Relaxed point defects in TiHgO3 (R-3)

Each is one defect in a periodic cell, named by the atoms that it adds and removes. Nearby atoms may have rearranged, and its site needn't be the most stable one. Unless it was free, the lattice is the bulk crystal's, which may come from another functional.

N in place of one O atom (Hg12NO35Ti12, charge +1), loosely relaxed in r2SCAN+rVV10:
60
Lattice="-2.6457 -7.6376 5.0404 -7.9372 1.5275 5.0404 -7.9372 -1.5275 -5.0404" pbc="T T T"
O -9.637 -1.189 -3.719
Ti -8.016 -1.483 -2.795
O -8.569 -2.944 -1.521
O -11.665 -1.269 -1.493
O -9.01 -5.777 -1.378
N -6.541 -1.121 -1.229
Hg -5.27 -2.851 -0.732
Hg -10.585 -3 -0.551
Hg -13.252 -1.611 0.455
Hg -8.009 -1.46 0.473
Hg -10.595 -6.092 0.568
Hg -2.658 -1.557 0.57
O -9.461 -7.896 1.366
O -12.695 -6.114 1.381
O -9.57 -4.257 1.391
O -4.276 -4.26 1.431
O -14.856 -4.239 1.448
O -6.8 -3.248 1.351
O -4.706 -1.543 1.45
O -12.155 0.148 1.358
O -12.12 -3.266 1.494
O -9.891 -1.602 1.488
O -15.24 -1.542 1.462
O -6.996 0.373 1.494
O -7.4 -6.121 1.725
Ti -7.862 -4.37 2.228
Ti -13.227 -4.584 2.325
Ti -2.64 -4.539 2.331
Ti -10.463 0.005 2.345
Ti -5.334 0.025 2.279
Ti -7.808 -7.795 2.421
Ti -13.253 -7.599 2.673
Ti -10.592 -3.079 2.727
Ti -15.822 -3.001 2.742
Ti -5.246 -3.019 2.709
O -6.23 -8.004 3.546
O -11.604 -7.813 3.47
O -13.803 -6.027 3.632
O -11.606 -4.41 3.625
O -6.388 -4.327 3.589
O -3.638 -3.296 3.628
O -5.925 -1.47 3.585
O -8.977 0.245 3.628
O -3.205 -5.998 3.653
O -8.894 -3.508 3.659
O -14.188 -3.334 3.687
O -11.079 -1.538 3.654
O -8.729 -7.463 4.097
Hg -15.901 -6.074 4.282
Hg -5.333 -6.129 4.411
Hg -10.464 -6.042 4.47
Hg -7.962 -1.539 4.514
Hg -13.222 -4.514 5.556
Hg -7.932 -4.547 5.569
O -6.93 -6.282 6.431
O -12.172 -6.274 6.496
O -9.981 -4.59 6.517
O -9.453 -1.765 6.459
Ti -10.568 -6.057 7.798
O -8.938 -6.413 8.72

N in place of one O atom (Hg12NO35Ti12, charge +3), loosely relaxed in r2SCAN+rVV10:
60
Lattice="-2.6457 -7.6376 5.0404 -7.9372 1.5275 5.0404 -7.9372 -1.5275 -5.0404" pbc="T T T"
O -9.741 -1.379 -3.637
Ti -8.181 -1.691 -2.742
O -9 -5.916 -1.396
O -8.441 -3.062 -1.419
O -8.95 -0.443 -1.374
O -11.727 -1.24 -1.348
Hg -5.565 -3.095 -0.941
Hg -10.603 -3.066 -0.555
N -5.421 -1.139 -0.154
Hg -2.474 -1.738 0.353
Hg -10.485 -6.236 0.562
Hg -13.239 -1.476 0.698
Hg -7.957 -1.481 0.664
O -4.88 -1.215 0.953
O -15.361 -1.654 1.343
O -10.067 -1.612 1.319
O -12.543 -6.251 1.433
O -9.612 -4.364 1.421
O -14.862 -4.331 1.376
O -4.317 -4.17 1.412
O -12.178 -3.297 1.404
O -12.217 0.381 1.356
O -7.001 0.409 1.436
O -7.289 -6.113 1.473
O -6.885 -3.247 1.45
O -9.435 -8.113 2.049
Ti -13.175 -4.666 2.231
Ti -10.585 -0.056 2.239
Ti -7.993 -4.496 2.333
Ti -2.713 -4.561 2.378
Ti -5.388 0.289 2.505
Ti -7.791 -7.437 2.683
Ti -15.878 -3.157 2.669
Ti -5.329 -3.187 2.741
Ti -10.606 -3.059 2.712
Ti -13.262 -7.65 2.78
O -5.784 -1.44 3.281
O -8.989 0.16 3.497
O -13.751 -6.073 3.603
O -11.63 -4.398 3.555
O -14.195 -3.463 3.596
O -8.918 -3.265 3.576
O -3.646 -3.303 3.623
O -11.144 -1.488 3.564
O -6.281 -8.002 3.664
O -8.479 -5.981 3.661
O -3.264 -6.021 3.713
O -6.371 -4.339 3.664
Hg -10.595 -6.184 4.41
Hg -7.748 -1.533 4.418
Hg -15.787 -6.035 4.542
Hg -5.366 -6.131 4.569
Hg -13.114 -4.494 5.511
Hg -8.087 -4.548 5.62
O -12.234 -6.287 6.481
O -6.881 -6.24 6.545
O -10.153 -4.588 6.462
O -9.503 -1.82 6.533
Ti -10.705 -6.039 7.725
O -9.005 -6.268 8.715

N in place of one O atom (Hg12NO35Ti12, atomic moments summing to 0.8 μB), loosely relaxed in r2SCAN+rVV10:
60
Lattice="-2.6457 -7.6376 5.0404 -7.9372 1.5275 5.0404 -7.9372 -1.5275 -5.0404" pbc="T T T"
O -9.619 -1.191 -3.651
Ti -7.982 -1.533 -2.755
O -9.019 -5.885 -1.461
O -8.637 -3.033 -1.505
O -11.661 -1.253 -1.399
N -6.41 -1.358 -1.335
Hg -5.238 -2.997 -0.597
Hg -10.63 -3.072 -0.534
Hg -7.926 -1.51 0.437
Hg -10.568 -6.14 0.528
Hg -13.236 -1.519 0.545
Hg -2.635 -1.532 0.563
O -4.298 -4.219 1.339
O -7.336 -6.164 1.431
O -12.634 -6.133 1.429
O -14.859 -4.258 1.398
O -9.575 -4.327 1.426
O -12.111 -3.277 1.412
O -15.278 -1.563 1.44
O -9.895 -1.581 1.447
O -6.939 0.294 1.435
O -9.467 -7.904 1.466
O -6.883 -3.262 1.477
O -4.674 -1.537 1.485
O -12.221 0.261 1.469
Ti -13.214 -4.564 2.302
Ti -7.916 -4.58 2.316
Ti -2.659 -4.562 2.276
Ti -10.545 -0.014 2.318
Ti -5.294 0.018 2.332
Ti -13.243 -7.611 2.733
Ti -7.885 -7.613 2.75
Ti -15.871 -3.063 2.728
Ti -10.542 -3.071 2.718
Ti -5.303 -3.03 2.712
O -11.576 -7.89 3.597
O -6.251 -7.944 3.644
O -13.811 -6.032 3.608
O -3.221 -6.043 3.597
O -6.347 -4.355 3.609
O -11.658 -4.328 3.604
O -8.918 -3.401 3.642
O -3.648 -3.381 3.589
O -14.225 -3.347 3.616
O -11.093 -1.503 3.608
O -5.868 -1.469 3.637
O -9.002 0.26 3.626
O -8.486 -6.09 3.651
Hg -15.861 -6.101 4.522
Hg -10.577 -6.078 4.495
Hg -5.29 -6.092 4.501
Hg -7.944 -1.528 4.466
Hg -13.211 -4.556 5.582
Hg -7.932 -4.559 5.607
O -10.029 -4.629 6.441
O -9.487 -1.786 6.422
O -12.155 -6.343 6.467
O -6.869 -6.317 6.493
Ti -10.579 -6.091 7.764
O -8.937 -6.375 8.668

N in place of one O atom (Hg12NO35Ti12, charge +2, atomic moments summing to 0.8 μB), loosely relaxed in r2SCAN+rVV10:
60
Lattice="-2.6457 -7.6376 5.0404 -7.9372 1.5275 5.0404 -7.9372 -1.5275 -5.0404" pbc="T T T"
O -9.741 -1.367 -3.665
Ti -8.195 -1.687 -2.769
O -8.466 -3.067 -1.455
O -8.964 -5.92 -1.439
O -11.711 -1.258 -1.367
Hg -5.61 -3.074 -0.994
Hg -10.588 -3.073 -0.534
N -5.667 -1.128 -0.257
Hg -2.675 -1.736 0.4
Hg -10.454 -6.261 0.581
Hg -7.921 -1.479 0.627
Hg -13.231 -1.479 0.66
O -4.967 -1.14 0.841
O -15.346 -1.65 1.324
O -9.985 -1.613 1.34
O -12.544 -6.23 1.434
O -9.611 -4.403 1.438
O -14.848 -4.32 1.36
O -4.315 -4.17 1.411
O -12.157 -3.289 1.405
O -12.205 0.35 1.401
O -7.308 -6.178 1.538
O -6.89 -3.314 1.465
O -9.432 -8.13 2.029
Ti -13.166 -4.658 2.241
Ti -10.536 -0.027 2.25
Ti -7.982 -4.551 2.354
Ti -2.7 -4.539 2.38
Ti -5.37 0.24 2.447
Ti -15.871 -3.155 2.635
Ti -5.354 -3.186 2.735
Ti -10.594 -3.055 2.722
Ti -13.269 -7.641 2.768
Ti -7.789 -7.53 2.812
O -5.794 -1.454 3.306
O -11.149 -1.489 3.54
O -8.977 0.202 3.532
O -11.605 -8.063 3.625
O -6.153 -7.952 3.624
O -13.764 -6.068 3.604
O -11.631 -4.391 3.563
O -14.196 -3.473 3.599
O -8.918 -3.29 3.595
O -3.646 -3.294 3.609
O -8.476 -6.011 3.713
O -6.372 -4.343 3.69
O -3.193 -5.991 3.751
Hg -10.609 -6.183 4.429
Hg -7.81 -1.512 4.412
Hg -5.317 -6.111 4.569
Hg -15.789 -6.039 4.602
Hg -13.149 -4.486 5.539
Hg -8.081 -4.548 5.635
O -9.643 -7.181 6.517
O -12.194 -6.28 6.459
O -6.873 -6.236 6.537
O -10.151 -4.569 6.472
O -9.516 -1.781 6.507
Ti -10.652 -6.034 7.754
O -8.955 -6.278 8.716

N in place of one O atom (Hg26NO77Ti26, charge -1), relaxed in r2SCAN+rVV10:
130
Lattice="-2.6457 10.6926 5.0404 10.5829 -3.055 5.0404 7.9372 7.6376 -5.0404" pbc="T T T"
Ti 7.934 7.614 -2.713
Ti 10.538 9.101 -2.232
O 7.24 6.103 -1.526
O 6.898 8.937 -1.499
O 4.296 4.269 -1.417
O 9.568 4.269 -1.426
O 12.709 6.133 -1.412
O 4.191 7.888 -1.434
O 12.254 8.852 -1.393
O 10.023 10.752 -1.405
O 6.865 12.443 -1.423
N 9.383 7.89 -1.286
Hg 10.57 6.209 -0.678
Hg 15.874 6.1 -0.556
Hg 5.301 15.276 -0.552
Hg 2.655 1.527 -0.501
Hg 5.262 6.117 -0.524
Hg 7.95 10.665 -0.52
Hg 10.588 3.09 0.544
Hg 2.64 7.636 0.544
Hg 7.964 7.666 0.47
Hg 5.283 12.205 0.54
Hg 5.29 3.046 0.562
Hg 13.211 7.645 0.554
Hg 10.579 12.216 0.558
O 1.101 1.256 1.435
O 6.38 1.275 1.432
O 11.655 1.298 1.443
O 3.224 2.995 1.441
O 8.517 2.998 1.44
O 13.798 3.002 1.426
O 1.003 4.862 1.431
O 6.295 4.865 1.436
O 11.571 4.915 1.388
O 16.837 4.896 1.388
O 3.747 5.871 1.427
O 14.275 5.869 1.405
O 0.584 7.574 1.438
O 5.972 7.59 1.446
O 16.423 7.608 1.402
O 3.668 9.438 1.426
O 14.219 9.473 1.43
O 6.386 10.457 1.443
O 3.211 12.146 1.426
O 8.509 12.171 1.448
O 6.289 14.025 1.402
O 3.718 14.976 1.395
O 9.025 15.025 1.427
O 5.869 16.733 1.412
O 3.638 0.267 1.477
O 9.014 5.858 1.475
O 11.172 7.617 1.494
O 8.957 9.514 1.495
O 11.667 10.463 1.46
Ti 5.305 -0.011 2.328
Ti 10.593 0.003 2.324
Ti 2.661 4.559 2.313
Ti 7.953 4.582 2.331
Ti 13.209 4.584 2.298
Ti 0.008 9.151 2.321
Ti 5.319 9.159 2.314
Ti 15.874 9.172 2.311
Ti 2.636 13.727 2.315
Ti 7.931 13.752 2.318
Ti 10.587 9.181 2.364
Ti 7.95 1.523 2.742
Ti 13.229 1.52 2.737
Ti 0.008 6.092 2.741
Ti 5.314 6.097 2.733
Ti 10.561 6.118 2.721
Ti 15.841 6.119 2.701
Ti 2.659 10.678 2.731
Ti 13.234 10.7 2.745
Ti 5.279 15.243 2.714
Ti 10.597 15.26 2.726
Ti 7.959 10.696 2.769
O 10.03 -1.48 3.636
O 6.873 0.233 3.622
O 12.156 0.238 3.628
O 9.595 1.219 3.636
O 7.377 3.088 3.637
O 12.655 3.102 3.616
O 4.225 4.823 3.618
O 1.664 5.809 3.622
O 6.943 5.795 3.647
O 12.219 5.791 3.616
O -0.558 7.676 3.624
O 4.731 7.681 3.598
O 15.275 7.701 3.603
O 1.576 9.398 3.624
O 6.856 9.419 3.646
O -0.972 10.402 3.623
O 4.309 10.391 3.619
O 14.891 10.402 3.625
O 2.066 12.244 3.619
O 7.377 12.284 3.64
O 12.677 12.282 3.633
O 4.202 13.96 3.613
O 9.51 13.988 3.617
O 14.812 13.992 3.615
O 12.247 14.963 3.616
O 9.508 4.816 3.655
O 10.008 7.685 3.657
O 12.16 9.431 3.657
O 9.59 10.406 3.7
Hg 10.587 3.044 4.502
Hg 5.29 3.052 4.497
Hg 2.661 7.629 4.49
Hg 7.937 7.632 4.497
Hg 13.212 7.614 4.481
Hg 5.303 12.212 4.507
Hg 10.599 12.234 4.511
Hg 10.582 -0.023 5.618
Hg 7.944 4.581 5.602
Hg 10.589 9.145 5.626
Hg 0.006 9.161 5.596
Hg 5.296 9.163 5.597
Hg 13.253 13.739 5.624
O 9.029 2.814 6.472
O 5.873 4.535 6.472
O 3.658 6.399 6.454
O 8.946 6.401 6.478
O 6.388 7.399 6.467
O 11.683 7.364 6.459
O 3.224 9.108 6.457
O 8.512 9.116 6.477
O 6.295 10.983 6.474
O 11.569 10.983 6.467
Ti 5.308 6.112 7.359
Ti 7.956 7.643 7.784
